Relaxed crystal structures

LiMnO2 (C2/m), relaxed in r2SCAN:
{"group": "C2/m", "cell": {"a": 5.441, "b": 2.795, "c": 5.37, "beta": 116.25}, "sites": [["Mn", "2a", 0, 0, 0], ["Li", "2d", 0, 0.5, 0.5], ["O", "4i", 0.2743, 0, 0.7676]]}

Li4MnO3 (R-3m), relaxed in r2SCAN:
{"group": "R-3m", "cell": {"a": 3.181, "c": 23.685}, "sites": [["Mn", "3a", 0, 0, 0], ["O", "3b", 0, 0, 0.5], ["O", "6c", 0, 0, 0.2788], ["Li", "6c", 0, 0, 0.1945], ["Li", "6c", 0, 0, 0.4152]]}

Li4MnOCl4 (Cm), relaxed in r2SCAN:
{"group": "Cm", "cell": {"a": 6.083, "b": 3.53, "c": 29.515, "beta": 93.71}, "sites": [["Li", "2a", 0, 0, 0], ["Li", "2a", 0.0937, 0, 0.3051], ["Li", "2a", 0.1899, 0, 0.6072], ["Li", "2a", 0.3019, 0, 0.898], ["Li", "2a", 0.3956, 0, 0.2034], ["Li", "2a", 0.4916, 0, 0.5083], ["Li", "2a", 0.6978, 0, 0.1017], ["Li", "2a", 0.7924, 0, 0.4067], ["Mn", "2a", 0.5465, 0, 0.6863], ["Mn", "2a", 0.9284, 0, 0.7713], ["O", "2a", 0.2115, 0, 0.6685], ["O", "2a", 0.5877, 0, 0.7554], ["Cl", "2a", 0.047, 0, 0.1563], ["Cl", "2a", 0.143, 0, 0.4612], ["Cl", "2a", 0.3492, 0, 0.0546], ["Cl", "2a", 0.4438, 0, 0.3595], ["Cl", "2a", 0.6513, 0, 0.9529], ["Cl", "2a", 0.7451, 0, 0.2579], ["Cl", "2a", 0.8424, 0, 0.5631], ["Cl", "2a", 0.9537, 0, 0.853]]}

Li2Mn2Hg13O3 (P2/m), relaxed in r2SCAN:
{"group": "P2/m", "cell": {"a": 5.274, "b": 3.2, "c": 49.789, "beta": 90.43}, "sites": [["Li", "2m", 0.0265, 0, 0.5674], ["Li", "2n", 0.4673, 0.5, 0.4323], ["Mn", "2m", 0.3168, 0, 0.4739], ["Mn", "2n", 0.1842, 0.5, 0.526], ["Hg", "1a", 0, 0, 0], ["Hg", "1e", 0.5, 0.5, 0], ["Hg", "2m", 0.2175, 0, 0.6944], ["Hg", "2m", 0.2267, 0, 0.821], ["Hg", "2m", 0.2385, 0, 0.9444], ["Hg", "2m", 0.2728, 0, 0.1411], ["Hg", "2m", 0.2785, 0, 0.2672], ["Hg", "2m", 0.2965, 0, 0.3853], ["Hg", "2n", 0.2058, 0.5, 0.6316], ["Hg", "2n", 0.2237, 0.5, 0.7573], ["Hg", "2n", 0.2285, 0.5, 0.8839], ["Hg", "2n", 0.2667, 0.5, 0.0762], ["Hg", "2n", 0.274, 0.5, 0.2048], ["Hg", "2n", 0.2855, 0.5, 0.3275], ["O", "1c", 0, 0, 0.5], ["O", "1h", 0.5, 0.5, 0.5], ["O", "2m", 0.36, 0, 0.5497], ["O", "2n", 0.1366, 0.5, 0.4507]]}

Hg (P63/mmc), no spin, relaxed in r2SCAN:
{"group": "P6_3/mmc", "cell": {"a": 3.461, "c": 5.411}, "sites": [["Hg", "2c", "1/3", "2/3", 0.25]]}

Li2Mn2Hg13O3 (C2/m), relaxed in r2SCAN:
{"group": "C2/m", "cell": {"a": 5.398, "b": 3.25, "c": 46.394, "beta": 94.56}, "sites": [["O", "2a", 0, 0, 0], ["Mn", "4i", 0.3353, 0, 0.0276], ["O", "4i", 0.6753, 0, 0.0521], ["Li", "4i", 1.0211, 0, 0.0718], ["Hg", "4i", 0.3878, 0, 0.1256], ["Hg", "4i", 0.7775, 0, 0.1868], ["Hg", "4i", 0.3371, 0, 0.2489], ["Hg", "4i", 0.8823, 0, 0.3112], ["Hg", "4i", 0.4192, 0, 0.374], ["Hg", "4i", 0.9578, 0, 0.437], ["Hg", "2d", 0, 0.5, 0.5]]}

Li2Mn2Tl13O3 (C2/m), relaxed in r2SCAN:
{"group": "C2/m", "cell": {"a": 5.847, "b": 3.242, "c": 48.022, "beta": 91}, "sites": [["Li", "4i", 0.0362, 0, 0.5655], ["Mn", "4i", 0.3446, 0, 0.5252], ["Tl", "2a", 0, 0, 0], ["Tl", "4i", 0.2795, 0, 0.1879], ["Tl", "4i", 0.2937, 0, 0.0629], ["Tl", "4i", 0.3023, 0, 0.313], ["Tl", "4i", 0.3803, 0, 0.6254], ["Tl", "4i", 0.409, 0, 0.7495], ["Tl", "4i", 0.4196, 0, 0.8743], ["O", "2c", 0, 0, 0.5], ["O", "4i", 0.2929, 0, 0.4506]]}

Li2Mn2Hg13O3 (Pm), relaxed in r2SCAN:
{"group": "Pm", "cell": {"a": 5.819, "b": 3.507, "c": 42.299, "beta": 90.23}, "sites": [["Li", "1a", 0, 0, 0], ["Li", "1a", 0.3308, 0, 0.9693], ["Li", "1b", 0.4627, 0.5, 0.002], ["Li", "1b", 0.8274, 0.5, 0.9706], ["Mn", "1a", 0.3339, 0, 0.8718], ["Mn", "1a", 0.6673, 0, 0.9282], ["Mn", "1b", 0.1632, 0.5, 0.9283], ["Mn", "1b", 0.8374, 0.5, 0.8717], ["Hg", "1a", 0.2935, 0, 0.3011], ["Hg", "1a", 0.2969, 0, 0.428], ["Hg", "1a", 0.2996, 0, 0.5551], ["Hg", "1a", 0.3029, 0, 0.6811], ["Hg", "1a", 0.305, 0, 0.1766], ["Hg", "1a", 0.3118, 0, 0.8045], ["Hg", "1a", 0.3229, 0, 0.0552], ["Hg", "1a", 0.6452, 0, 0.3646], ["Hg", "1a", 0.6504, 0, 0.6185], ["Hg", "1a", 0.6512, 0, 0.4914], ["Hg", "1a", 0.6515, 0, 0.2383], ["Hg", "1a", 0.6594, 0, 0.7434], ["Hg", "1a", 0.664, 0, 0.1149], ["Hg", "1b", 0.1465, 0.5, 0.3642], ["Hg", "1b", 0.1494, 0.5, 0.2381], ["Hg", "1b", 0.1497, 0.5, 0.6184], ["Hg", "1b", 0.1514, 0.5, 0.4917], ["Hg", "1b", 0.1576, 0.5, 0.7433], ["Hg", "1b", 0.1599, 0.5, 0.1153], ["Hg", "1b", 0.7929, 0.5, 0.3016], ["Hg", "1b", 0.7987, 0.5, 0.428], ["Hg", "1b", 0.799, 0.5, 0.555], ["Hg", "1b", 0.8034, 0.5, 0.1764], ["Hg", "1b", 0.8028, 0.5, 0.6813], ["Hg", "1b", 0.8084, 0.5, 0.805], ["Hg", "1b", 0.8214, 0.5, 0.053], ["O", "1a", 0.3339, 0, 0.9254], ["O", "1a", 0.6681, 0, 0.9746], ["O", "1a", 0.6757, 0, 0.8814], ["O", "1b", 0.1655, 0.5, 0.9803], ["O", "1b", 0.1733, 0.5, 0.8759], ["O", "1b", 0.8181, 0.5, 0.9262]]}

Li2Mn2Hg13O3 (C2/m), relaxed in r2SCAN:
{"group": "C2/m", "cell": {"a": 5.35, "b": 3.184, "c": 48.393, "beta": 98.43}, "sites": [["O", "2a", 0, 0, 0], ["Mn", "4i", 0.3533, 0, 0.0269], ["O", "4i", 0.7085, 0, 0.0511], ["Li", "4i", 0.0677, 0, 0.0701], ["Hg", "4i", 0.4702, 0, 0.1232], ["Hg", "4i", 0.5849, 0, 0.1864], ["Hg", "4i", 0.6731, 0, 0.249], ["Hg", "4i", 0.258, -0.5, 0.3116], ["Hg", "4i", 0.3394, -0.5, 0.3744], ["Hg", "4i", 0.9193, 0, 0.4374], ["Hg", "2c", 0, 0, 0.5]]}

Hg (P6/mmm), no spin, relaxed in r2SCAN:
{"group": "P6/mmm", "cell": {"a": 3.205, "c": 2.966}, "sites": [["Hg", "1a", 0, 0, 0]]}
